Relaxed structures from a DFT study of an O vacancy in amorphous Ga-Zn oxide (Ga:Zn = 2:1)

They can include metastable forms and reference structures, such as a clean host or a free molecule. Learned potentials proposed many of the starting structures, and made any amorphous part.

A periodic cell (Ga48O95Zn24, charge +2), relaxed in r2SCAN:
167
Lattice="12.7984 0 0 0 12.7984 0 0 0 12.7984" pbc="T T T"
Ga 12.384 4.812 0.236
O 7.729 9.25 0.165
O 10.34 1.463 0.449
O 6.614 4.163 0.43
O 5.361 11.244 0.743
Ga 9.752 12.529 0.837
Zn 12.605 8.096 0.878
Ga 3.621 1.501 1.011
O 10.709 4.174 1.032
O 9.081 6.456 0.963
Zn 2.957 4.718 1.121
Ga 4.57 7.557 1.103
O 7.896 0.021 1.172
O 5.505 1.458 1.171
Zn 7.231 5.846 1.203
Zn 9.115 8.463 1.378
Ga 6.562 9.999 1.424
O 12.198 6.23 1.533
Ga 9.883 2.725 1.726
O 2.698 2.911 1.727
O 10.979 9.031 1.733
O 2.848 0.092 1.879
Ga 6.255 3.024 1.857
Zn 0.95 12.654 1.857
O 3.884 6.153 2.062
O 5.662 8.568 2.222
O 8.046 2.83 2.312
Zn 10.451 5.652 2.272
O 1.137 7.983 2.34
Zn 4.105 11.588 2.303
O 10.752 12.21 2.369
O 0.194 1.527 2.481
O 0.568 10.85 2.574
Ga 11.532 10.592 2.651
O 7.651 10.619 2.786
Ga 1.346 2.808 2.933
Ga 7.224 12.418 2.912
O 6.728 5.89 3.028
O 3.495 9.898 3.012
O 5.044 3.708 3.065
Ga 0.552 6.377 3.133
Ga 1.709 9.495 3.164
O 0.654 4.469 3.325
O 8.715 8.116 3.432
O 10.27 2.346 3.493
O 5.461 12.38 3.475
Zn 11.576 0.941 3.639
Ga 4.959 5.677 3.573
Zn 10.643 8.193 3.68
Ga 4.799 8.948 3.93
O 9.589 5.363 3.985
Ga 8.525 2.384 4.107
Ga 8.067 6.446 4.125
O 8.087 0.559 4.188
O 11.858 6.874 4.217
O 11.141 9.909 4.33
Zn 7.789 9.533 4.509
O 2.312 2.928 4.649
O 4.567 7.28 4.618
Ga 4.205 3.178 4.664
O 1.61 6.285 4.758
O 1.846 9.229 5.003
O 2.815 12.48 5.033
O 5.925 9.804 5.06
Ga 4.643 12.781 5.052
Ga 10.957 5.632 5.237
O 12.693 1.113 5.252
Ga 1.173 4.529 5.28
O 4.46 4.891 5.279
O 5.109 1.777 5.401
O 7.696 3.29 5.387
Zn 1.759 1.197 5.639
O 7.445 6.904 5.729
Zn 2.003 10.959 5.832
Zn 8.539 12.413 5.787
O 12.133 4.388 5.855
Ga 1.519 7.707 5.926
O 10.49 12.198 5.866
Ga 11.247 10.532 6.025
Ga 4.328 6.469 6.307
O 8.05 10.575 6.323
Ga 6.67 2.261 6.47
Ga 11.63 0.618 6.612
O 0.185 10.633 6.624
O 10.218 6.606 6.657
O 5.053 12.057 6.685
Ga 6.125 10.56 6.814
O 7.736 0.839 7.094
O 1.831 4.519 7.064
O 2.85 7.197 7.135
Ga 8.407 6.499 7.173
O 0.219 7.458 7.24
O 10.554 1.904 7.34
O 10.414 9.516 7.327
O 2.572 1.579 7.376
Zn 11.598 3.519 7.451
Ga 11.284 7.875 7.569
O 4.98 9.258 7.741
O 5.48 6.378 7.759
Zn 3.762 0.171 7.891
O 5.859 2.964 7.942
O 2.517 11.141 7.927
O 12.725 0.103 8.007
Ga 2.085 3.119 8.198
Zn 1.501 6.148 8.173
Ga 8.802 10.617 8.201
Ga 9.163 1.096 8.268
O 8.143 5.076 8.277
Ga 0.647 11.226 8.297
O 7.95 7.919 8.37
Zn 6.178 4.745 8.509
Ga 6.058 7.946 8.537
O 6.926 10.957 8.56
O 9.699 12.187 8.747
O 0.259 2.919 8.849
Ga 3.609 9.944 8.827
O 10.876 4.388 9.051
O 10.972 7.543 9.346
O 4.986 0.58 9.418
O 8.456 2.347 9.393
Ga 9.129 4.059 9.416
Ga 0.174 1.164 9.466
Zn 6.457 1.918 9.454
Ga 9.271 8.085 9.749
O 2.868 3.426 9.832
O 0.843 5.541 9.947
O 2.526 8.835 9.916
O 9.145 9.886 9.949
O 12.789 10.702 9.913
Ga 5.906 11.776 9.856
O 1.794 0.593 10.072
Ga 12.288 4.204 10.189
O 5.63 8.078 10.316
O 4.446 10.746 10.269
Zn 3.588 1.725 10.418
Zn 10.843 11.778 10.381
O 11.533 0.849 10.541
O 6.249 4.504 10.493
Zn 12.391 7.098 10.623
O 3.659 6.116 10.792
Ga 3.839 7.908 10.893
Ga 1.156 9.743 11.013
Ga 2.386 4.746 11.133
O 8.683 7.129 11.168
O 8.948 4.244 11.309
O 6.896 11.897 11.39
O 6.729 1.78 11.466
O 11.417 5.703 11.621
Zn 8.38 10.66 11.588
Ga 7.304 3.474 11.657
Ga 5.092 5.203 11.718
Zn 6.968 7.869 11.704
O 12.452 3.248 11.784
O 0.259 8.401 11.839
Ga 1.862 12.72 11.785
O 2.13 10.921 12.033
O 3.475 0.824 12.107
Ga 9.626 5.797 12.076
Ga 11.897 1.524 12.225
Zn 4.064 10.589 12.217
O 10.014 11.5 12.167
O 3.836 4.028 12.298
O 3.832 8.608 12.599
Ga 6.523 0.381 12.704
O 1.404 5.097 12.714
O 0.396 0.348 12.788
O 5.835 6.642 12.776

A periodic cell (Ga48O95Zn24, charge +2), relaxed in r2SCAN:
167
Lattice="12.7984 0 0 0 12.7984 0 0 0 12.7984" pbc="T T T"
O 0.408 0.374 0.069
O 7.761 9.283 0.101
O 10.342 1.525 0.42
O 6.711 4.107 0.38
Ga 12.593 4.911 0.357
O 5.368 11.292 0.665
Ga 9.763 12.547 0.662
O 10.182 4.324 0.885
Ga 3.563 1.405 1.028
O 12.671 3.2 1.045
O 9.058 6.585 0.963
Zn 12.594 8.177 0.953
O 7.874 0.043 1.052
O 5.44 1.423 1.142
Zn 3.085 4.636 1.058
Ga 4.599 7.545 1.072
Zn 7.29 5.792 1.191
Ga 6.577 10.029 1.345
Zn 9.127 8.516 1.386
O 12.166 6.247 1.557
Ga 9.727 2.757 1.661
O 2.703 2.86 1.706
O 2.816 12.687 1.664
Ga 6.208 2.997 1.794
O 10.981 9.041 1.789
O 3.93 6.12 2.003
Zn 0.928 12.627 1.997
O 5.634 8.633 2.166
O 10.619 12.139 2.193
O 7.952 2.711 2.334
Zn 10.377 5.703 2.256
Zn 4.12 11.529 2.322
O 1.147 8.02 2.391
Ga 1.075 2.931 2.538
O 0.52 10.829 2.573
O 7.643 10.642 2.718
Ga 11.474 10.659 2.662
Ga 7.256 12.451 2.835
O 5.035 3.729 3.005
O 6.766 5.93 3.009
O 0.452 1.328 3.103
O 3.446 9.908 3.131
Ga 0.569 6.434 3.193
O 0.729 4.55 3.325
Ga 1.646 9.542 3.276
O 10.249 2.48 3.443
O 5.473 12.38 3.429
Ga 5.002 5.679 3.545
O 8.743 8.172 3.464
Zn 10.662 8.275 3.754
Ga 4.821 8.948 3.903
O 9.629 5.429 4.011
Ga 8.505 2.361 4.108
Ga 8.091 6.496 4.13
O 8.109 0.536 4.161
Zn 11.715 1.6 4.192
O 11.894 6.957 4.257
O 11.224 9.989 4.391
Zn 7.812 9.591 4.468
Ga 4.193 3.208 4.627
O 4.564 7.285 4.572
O 2.36 3.016 4.693
O 1.658 6.344 4.782
O 5.952 9.787 5.027
O 2.781 12.527 4.974
Ga 4.621 12.781 5.009
O 1.57 9.397 5.14
O 5.114 1.776 5.315
Ga 1.295 4.532 5.262
O 4.567 4.906 5.259
Ga 11.016 5.684 5.253
O 7.721 3.277 5.4
Zn 1.766 1.3 5.521
O 7.452 6.893 5.741
O 12.218 4.444 5.816
Zn 8.56 12.413 5.773
O 12.662 1.538 5.86
Ga 1.541 7.763 5.944
O 10.501 12.284 5.897
Zn 1.928 11.127 5.98
Ga 11.341 10.653 6.071
Ga 4.351 6.48 6.28
O 8.069 10.559 6.281
Ga 6.627 2.251 6.409
O 5.024 12.01 6.622
O 10.246 6.644 6.668
Ga 6.106 10.527 6.771
O 0.11 11.418 6.809
Ga 11.629 0.495 6.955
O 7.622 0.789 7.073
O 2.011 4.561 7.053
O 2.895 7.258 7.115
Ga 8.436 6.463 7.161
Zn 11.666 3.343 7.274
O 0.261 7.497 7.27
O 10.535 9.558 7.337
O 2.544 1.486 7.386
O 10.411 1.87 7.379
Ga 11.325 7.879 7.6
O 5.498 6.397 7.741
O 4.946 9.228 7.717
Zn 3.827 0.202 7.912
O 5.784 2.959 7.869
O 2.495 11.182 7.995
Ga 2.222 3.099 8.136
Zn 1.54 6.149 8.118
Ga 8.794 10.488 8.132
O 8.141 4.999 8.2
Ga 9.048 1.014 8.253
Zn 6.178 4.73 8.422
O 8.009 7.88 8.383
Ga 6.094 7.962 8.521
O 6.93 10.738 8.538
O 12.122 0.167 8.739
O 0.365 2.989 8.656
Ga 0.748 11.65 8.669
O 9.558 12.098 8.734
Ga 3.575 9.922 8.802
O 10.863 4.308 8.901
O 5.088 0.413 9.342
Zn 6.412 1.786 9.273
Ga 9.132 3.958 9.317
O 8.352 2.258 9.426
O 11.032 7.474 9.371
Ga 0.215 1.468 9.682
O 2.905 3.395 9.841
Ga 9.318 7.957 9.793
Ga 5.936 11.645 9.808
O 0.856 5.526 9.897
O 2.523 8.794 9.913
O 9.255 9.791 9.926
O 12.726 10.523 9.897
O 1.512 0.218 9.999
Ga 12.248 4.204 10.062
Zn 10.845 11.314 10.135
O 5.729 8.017 10.321
O 4.487 10.606 10.278
O 6.225 4.512 10.41
Zn 12.404 7 10.68
O 3.701 6.16 10.761
Ga 3.921 7.963 10.858
Zn 4.18 2.337 10.965
O 12.315 2.536 11.04
Ga 2.406 4.818 10.989
Ga 1.139 9.656 11.018
O 8.915 4.129 11.195
O 8.791 6.949 11.193
O 6.952 11.927 11.304
O 6.282 1.841 11.399
Ga 7.249 3.412 11.527
Zn 8.412 10.671 11.514
Ga 5.15 5.294 11.642
O 11.543 5.378 11.607
Zn 7.105 7.792 11.703
Ga 1.856 12.71 11.797
O 0.25 8.322 11.887
O 10.045 11.61 11.928
O 3.356 0.968 12.033
O 2.1 10.897 11.992
O 3.968 3.995 12.191
Ga 9.665 5.521 12.207
Zn 4.021 10.578 12.211
O 1.549 5.119 12.614
O 3.854 8.602 12.582
Ga 6.417 0.31 12.655
Ga 12.125 1.83 12.762
O 5.886 6.632 12.769

A periodic cell (Ga48O95Zn24, charge +2), relaxed in HSE06:
167
Lattice="12.7984 0 0 0 12.7984 0 0 0 12.7984" pbc="T T T"
O 0.405 0.384 0.06
O 7.756 9.281 0.109
Ga 12.603 4.925 0.345
O 10.346 1.52 0.429
O 6.72 4.1 0.401
O 5.36 11.272 0.678
Ga 9.766 12.546 0.666
O 10.162 4.316 0.884
Ga 3.562 1.401 1.028
O 12.674 3.215 1.016
Zn 3.09 4.638 1.048
O 9.052 6.578 0.957
Zn 12.598 8.179 0.956
O 7.874 0.035 1.055
O 5.438 1.426 1.128
Ga 4.6 7.541 1.073
Zn 7.28 5.791 1.2
Ga 6.569 10.021 1.347
Zn 9.13 8.506 1.39
O 12.168 6.244 1.552
Ga 9.717 2.752 1.66
O 2.707 2.863 1.698
O 2.822 12.689 1.667
Ga 6.207 2.989 1.803
O 10.982 9.041 1.794
O 3.939 6.117 2.001
Zn 0.934 12.622 1.986
Zn 10.377 5.693 2.247
O 5.625 8.629 2.168
O 10.619 12.121 2.186
O 7.947 2.684 2.334
Zn 4.124 11.531 2.33
O 1.146 8.014 2.396
Ga 1.071 2.939 2.507
O 0.525 10.822 2.567
O 7.623 10.636 2.723
Ga 11.482 10.653 2.664
Ga 7.251 12.441 2.836
O 5.041 3.723 3.013
O 6.765 5.932 3.018
O 0.441 1.342 3.057
O 3.448 9.905 3.138
Ga 0.562 6.431 3.193
O 0.747 4.549 3.312
Ga 1.65 9.537 3.273
O 10.243 2.469 3.435
O 5.473 12.393 3.436
Ga 5.003 5.678 3.545
O 8.745 8.166 3.473
Zn 10.664 8.29 3.764
Ga 4.817 8.943 3.906
O 9.629 5.43 4.007
Ga 8.507 2.339 4.102
Ga 8.095 6.491 4.131
O 8.116 0.517 4.155
Zn 11.726 1.595 4.169
O 11.876 6.942 4.237
O 11.243 9.995 4.396
Zn 7.797 9.582 4.472
Ga 4.199 3.211 4.634
O 4.561 7.281 4.571
O 2.371 3.023 4.707
O 1.635 6.341 4.785
O 5.942 9.773 5.04
O 2.79 12.531 4.996
Ga 4.624 12.787 5.016
O 1.581 9.39 5.135
Ga 11.012 5.679 5.247
O 5.117 1.781 5.325
Ga 1.292 4.528 5.256
O 4.563 4.911 5.254
O 7.73 3.253 5.393
Zn 1.785 1.312 5.54
O 7.47 6.883 5.744
O 12.671 1.509 5.833
O 12.21 4.434 5.801
Zn 8.565 12.407 5.775
Ga 1.541 7.762 5.94
O 10.503 12.271 5.914
Zn 1.931 11.119 5.986
Ga 11.346 10.648 6.08
Ga 4.351 6.48 6.275
O 8.06 10.557 6.292
Ga 6.639 2.245 6.412
O 5.033 12.012 6.622
O 10.253 6.633 6.669
Ga 6.105 10.528 6.778
O 0.115 11.399 6.815
Ga 11.638 0.495 6.94
O 7.642 0.792 7.073
O 1.991 4.56 7.053
O 2.893 7.252 7.102
Ga 8.444 6.46 7.166
Zn 11.659 3.355 7.28
O 0.258 7.503 7.262
O 10.533 9.548 7.329
O 2.56 1.505 7.401
O 10.426 1.866 7.367
Ga 11.323 7.876 7.597
O 5.496 6.397 7.735
O 4.952 9.234 7.736
Zn 3.84 0.212 7.916
O 5.812 2.954 7.874
O 2.496 11.186 8.007
Ga 2.213 3.11 8.142
Zn 1.525 6.149 8.105
Ga 8.787 10.501 8.137
Ga 9.07 1.014 8.246
O 8.152 4.997 8.203
Zn 6.189 4.73 8.417
O 8.002 7.863 8.393
Ga 6.089 7.953 8.524
O 6.929 10.748 8.543
O 12.132 0.172 8.717
O 0.362 2.991 8.661
Ga 0.745 11.651 8.667
O 9.565 12.098 8.739
Ga 3.579 9.935 8.811
O 10.859 4.301 8.912
O 5.105 0.411 9.343
Zn 6.438 1.78 9.278
Ga 9.13 3.953 9.323
O 8.379 2.248 9.422
O 11.026 7.484 9.367
Ga 0.202 1.468 9.674
O 2.896 3.417 9.841
Ga 9.314 7.959 9.791
Ga 5.937 11.644 9.816
O 0.842 5.526 9.896
O 2.527 8.813 9.921
O 9.241 9.79 9.923
O 12.727 10.534 9.902
O 1.494 0.223 10.001
Ga 12.245 4.201 10.065
Zn 10.836 11.299 10.146
O 5.724 8.009 10.322
O 4.495 10.603 10.285
O 6.223 4.526 10.415
O 3.686 6.179 10.747
Zn 12.392 7.005 10.68
Ga 3.919 7.978 10.86
Zn 4.16 2.357 10.979
O 12.301 2.531 11.031
Ga 2.399 4.838 10.979
Ga 1.135 9.665 11.021
O 8.899 4.141 11.194
O 8.8 6.96 11.197
O 6.94 11.928 11.318
O 6.3 1.855 11.4
Ga 7.235 3.436 11.544
Zn 8.406 10.674 11.526
Ga 5.135 5.324 11.614
O 11.539 5.377 11.61
Zn 7.108 7.788 11.708
Ga 1.847 12.718 11.79
O 0.243 8.332 11.883
O 10.038 11.608 11.936
O 3.335 0.986 12.035
O 2.097 10.908 11.986
O 3.974 4.022 12.178
Ga 9.663 5.519 12.209
Zn 4.016 10.573 12.218
O 1.553 5.126 12.604
O 3.853 8.594 12.586
Ga 6.438 0.333 12.651
Ga 12.119 1.835 12.755
O 5.88 6.629 12.764

A periodic cell (Ga48O95Zn24, charge +2), relaxed in r2SCAN:
167
Lattice="12.7984 0 0 0 12.7984 0 0 0 12.7984" pbc="T T T"
O 0.372 0.332 0.001
Ga 12.377 4.804 0.243
O 7.713 9.246 0.174
O 10.331 1.454 0.431
O 6.591 4.177 0.454
O 5.343 11.219 0.743
Ga 9.753 12.52 0.829
Zn 12.595 8.085 0.881
Ga 3.613 1.486 1.015
O 10.709 4.163 1.041
O 9.074 6.452 0.975
Zn 2.945 4.7 1.143
Ga 4.559 7.542 1.118
O 7.899 -0.001 1.183
O 5.5 1.455 1.167
Zn 7.219 5.863 1.22
Zn 9.095 8.461 1.382
Ga 6.541 9.983 1.435
O 12.19 6.22 1.546
Ga 9.894 2.705 1.719
O 10.962 9.015 1.727
O 2.705 2.893 1.758
O 2.822 0.072 1.864
Ga 6.246 3.013 1.868
Zn 0.921 12.644 1.872
O 3.884 6.131 2.079
O 5.652 8.549 2.241
O 8.048 2.821 2.296
Zn 10.443 5.639 2.28
O 1.126 7.977 2.343
Zn 4.077 11.563 2.279
O 10.746 12.212 2.364
O 0.183 1.528 2.489
Ga 11.498 10.581 2.649
O 0.534 10.839 2.592
O 7.631 10.607 2.797
Ga 7.217 12.407 2.911
Ga 1.346 2.794 2.959
O 6.718 5.865 3.043
O 3.48 9.881 3.012
O 5.053 3.675 3.105
Ga 0.544 6.376 3.144
Ga 1.688 9.493 3.173
O 0.664 4.467 3.335
O 8.682 8.101 3.437
O 5.439 12.397 3.429
O 10.269 2.323 3.489
Ga 4.952 5.66 3.595
Zn 11.587 0.931 3.665
Zn 10.617 8.17 3.666
Ga 4.779 8.94 3.945
O 9.581 5.358 3.993
Ga 8.526 2.38 4.085
Ga 8.053 6.435 4.138
O 8.033 0.572 4.201
O 11.846 6.877 4.229
O 11.01 9.912 4.306
Zn 7.768 9.531 4.518
O 4.566 7.269 4.638
O 2.306 2.918 4.672
Ga 4.192 3.16 4.693
O 1.597 6.293 4.771
O 1.827 9.226 5.003
O 2.811 12.454 5.017
Ga 4.632 12.728 5.014
O 5.891 9.835 5.063
Ga 10.946 5.632 5.247
O 12.725 1.113 5.268
Ga 1.165 4.533 5.288
O 4.447 4.878 5.302
O 7.706 3.313 5.359
O 5.079 1.752 5.482
Zn 1.789 1.165 5.694
O 7.42 6.877 5.742
O 10.473 12.221 5.836
Zn 8.527 12.41 5.782
O 12.122 4.383 5.852
Ga 1.503 7.717 5.939
Zn 2.01 10.94 5.876
Ga 11.167 10.524 5.997
Ga 4.304 6.46 6.324
O 8.036 10.576 6.322
Ga 6.742 2.27 6.457
Ga 11.661 0.579 6.614
O 0.094 10.647 6.561
O 10.197 6.59 6.673
O 5.122 12.132 6.676
Ga 6.114 10.576 6.829
O 7.78 0.855 7.097
O 1.802 4.555 7.078
O 2.837 7.209 7.148
Ga 8.382 6.468 7.184
O 10.597 1.878 7.349
O 0.199 7.476 7.253
O 10.368 9.507 7.327
O 2.669 1.675 7.372
Zn 11.607 3.508 7.448
Ga 11.257 7.875 7.573
Zn 4.375 0.888 7.668
O 5.452 6.341 7.785
O 4.991 9.261 7.752
O 5.833 2.863 7.943
O 2.378 10.89 7.861
O 12.77 0.072 7.998
Ga 2.067 3.163 8.214
Zn 1.483 6.179 8.194
Ga 8.792 10.615 8.207
Ga 9.213 1.078 8.275
O 8.103 5.019 8.262
Ga 0.583 11.133 8.264
O 7.927 7.88 8.385
Zn 6.135 4.689 8.523
Ga 6.035 7.924 8.544
O 6.923 10.99 8.562
O 9.724 12.165 8.744
O 0.257 2.902 8.848
Ga 3.579 9.941 8.818
O 10.881 4.396 9.045
O 8.509 2.343 9.388
Ga 9.139 4.069 9.421
O 10.951 7.54 9.351
O 5.082 0.66 9.476
Ga 0.177 1.135 9.457
Zn 6.57 1.938 9.548
O 2.868 3.428 9.845
Ga 9.25 8.08 9.755
O 2.523 8.815 9.948
O 12.74 10.671 9.914
Ga 5.882 11.781 9.856
O 0.838 5.537 9.958
O 9.11 9.876 9.952
O 1.779 0.612 10.118
Ga 12.29 4.195 10.187
O 5.614 8.077 10.323
O 4.412 10.773 10.25
Zn 3.538 1.683 10.405
Zn 10.872 11.737 10.388
O 11.526 0.832 10.526
O 6.234 4.434 10.505
Zn 12.378 7.096 10.625
O 3.667 6.095 10.811
Ga 3.829 7.89 10.912
Ga 1.142 9.731 11.01
Ga 2.387 4.734 11.152
O 8.667 7.132 11.18
O 8.955 4.269 11.31
O 6.865 11.887 11.399
O 6.875 1.772 11.536
O 11.414 5.706 11.634
Zn 8.36 10.663 11.59
Ga 7.337 3.491 11.714
Ga 5.093 5.173 11.741
Zn 6.949 7.875 11.71
O 12.439 3.242 11.781
O 0.242 8.394 11.844
Ga 1.852 12.707 11.813
O 2.111 10.906 12.038
O 3.478 0.802 12.114
Ga 9.628 5.818 12.087
Ga 11.891 1.512 12.208
Zn 4.052 10.579 12.2
O 10.005 11.484 12.163
O 3.828 4.01 12.324
O 3.83 8.598 12.615
Ga 6.533 0.372 12.721
O 1.398 5.08 12.729
O 5.827 6.634 12.781

A periodic cell (Ga48O95Zn24, charge +2), relaxed in HSE06:
167
Lattice="12.7984 0 0 0 12.7984 0 0 0 12.7984" pbc="T T T"
O 0.377 0.352 0.005
Ga 12.368 4.808 0.231
O 7.707 9.243 0.18
O 10.338 1.45 0.436
O 6.608 4.173 0.459
O 5.318 11.167 0.761
Ga 9.766 12.517 0.834
Zn 12.598 8.085 0.885
Ga 3.626 1.468 1.022
O 10.721 4.15 1.048
O 9.071 6.451 0.963
O 5.515 1.458 1.147
Zn 2.944 4.689 1.129
Ga 4.555 7.529 1.117
Zn 7.213 5.862 1.22
O 7.909 12.789 1.185
Zn 9.099 8.46 1.384
Ga 6.53 9.963 1.439
O 12.198 6.213 1.54
Ga 9.893 2.701 1.715
O 10.963 9.021 1.734
O 2.74 2.884 1.767
O 2.838 0.06 1.864
Ga 6.253 3.013 1.865
Zn 0.938 12.638 1.87
O 3.888 6.119 2.076
O 5.638 8.534 2.244
O 8.05 2.801 2.29
Zn 10.444 5.634 2.267
O 1.128 7.971 2.349
Zn 4.083 11.546 2.294
O 10.761 12.204 2.356
O 0.224 1.521 2.514
O 0.543 10.827 2.582
Ga 11.511 10.582 2.652
O 7.609 10.598 2.8
Ga 7.212 12.395 2.906
Ga 1.376 2.797 2.958
O 6.717 5.872 3.042
O 3.477 9.873 3.044
O 5.075 3.671 3.111
Ga 0.536 6.373 3.142
Ga 1.687 9.483 3.18
O 0.692 4.466 3.331
O 8.686 8.101 3.445
O 5.441 12.405 3.434
O 10.265 2.314 3.479
Ga 4.955 5.659 3.59
Zn 11.612 0.964 3.675
Zn 10.619 8.192 3.679
O 9.581 5.362 3.985
Ga 4.781 8.928 3.951
Ga 8.526 2.354 4.073
Ga 8.057 6.432 4.131
O 8.042 0.551 4.191
O 11.827 6.862 4.205
O 11.041 9.922 4.313
Zn 7.753 9.525 4.524
O 4.563 7.261 4.636
O 2.318 2.919 4.671
Ga 4.201 3.162 4.689
O 1.572 6.295 4.775
O 1.796 9.227 5.009
O 2.817 12.453 5.034
Ga 4.632 12.737 5.014
O 5.885 9.819 5.078
Ga 10.94 5.63 5.238
O 12.729 1.106 5.289
O 7.718 3.288 5.348
Ga 1.158 4.535 5.282
O 4.442 4.878 5.291
O 5.083 1.756 5.479
Zn 1.799 1.17 5.693
O 7.429 6.859 5.737
O 12.115 4.383 5.84
Zn 8.535 12.409 5.784
Ga 1.497 7.715 5.94
Zn 2.01 10.934 5.888
O 10.474 12.208 5.868
Ga 11.175 10.518 6.01
Ga 4.299 6.453 6.316
O 8.024 10.58 6.344
Ga 6.75 2.266 6.45
Ga 11.667 0.564 6.626
O 0.094 10.658 6.58
O 10.197 6.586 6.667
O 5.128 12.141 6.669
Ga 6.108 10.584 6.839
O 7.792 0.862 7.092
O 1.786 4.545 7.073
O 2.832 7.197 7.135
Ga 8.385 6.468 7.18
O 0.193 7.477 7.25
O 10.365 9.495 7.32
O 2.676 1.682 7.378
O 10.608 1.868 7.351
Zn 11.602 3.503 7.438
Ga 11.251 7.869 7.571
Zn 4.381 0.889 7.67
O 5.445 6.343 7.775
O 4.995 9.274 7.77
O 5.848 2.865 7.932
O 2.38 10.886 7.873
O 12.768 0.067 8.014
Ga 2.063 3.163 8.213
Zn 1.47 6.172 8.18
Ga 8.769 10.639 8.217
Ga 9.219 1.082 8.27
O 8.113 5.021 8.256
Ga 0.59 11.136 8.277
O 7.913 7.865 8.383
Zn 6.147 4.692 8.509
Ga 6.025 7.918 8.542
O 6.907 11.023 8.569
O 0.258 2.898 8.846
Ga 3.584 9.951 8.833
O 9.711 12.172 8.757
O 10.886 4.39 9.041
O 10.937 7.549 9.347
O 8.521 2.351 9.376
Ga 9.145 4.072 9.414
O 5.084 0.675 9.484
Ga 0.178 1.137 9.46
Zn 6.581 1.947 9.538
Ga 9.238 8.09 9.739
O 2.852 3.432 9.844
O 9.069 9.877 9.943
O 12.745 10.67 9.918
Ga 5.872 11.798 9.874
O 0.827 5.536 9.954
O 2.527 8.83 9.959
O 1.773 0.614 10.124
Ga 12.296 4.188 10.174
O 5.602 8.07 10.318
O 4.413 10.78 10.261
Zn 3.524 1.687 10.408
Zn 10.872 11.752 10.396
O 11.537 0.835 10.534
O 6.229 4.447 10.501
Zn 12.362 7.098 10.626
O 3.652 6.101 10.792
Ga 3.821 7.89 10.911
Ga 1.137 9.733 11.017
Ga 2.381 4.738 11.146
O 8.665 7.153 11.173
O 8.947 4.296 11.294
O 6.852 11.904 11.418
O 6.915 1.797 11.525
O 11.402 5.718 11.641
Zn 8.351 10.67 11.598
Ga 7.336 3.522 11.708
Ga 5.079 5.193 11.712
Zn 6.942 7.876 11.708
O 12.419 3.249 11.77
O 0.236 8.398 11.842
Ga 1.847 12.713 11.817
O 2.101 10.913 12.037
O 3.456 0.821 12.119
Ga 9.621 5.841 12.071
Ga 11.891 1.52 12.209
Zn 4.038 10.563 12.208
O 9.997 11.489 12.163
O 3.83 4.032 12.306
O 3.817 8.574 12.616
Ga 6.582 0.416 12.711
O 1.391 5.054 12.719
O 5.82 6.628 12.772
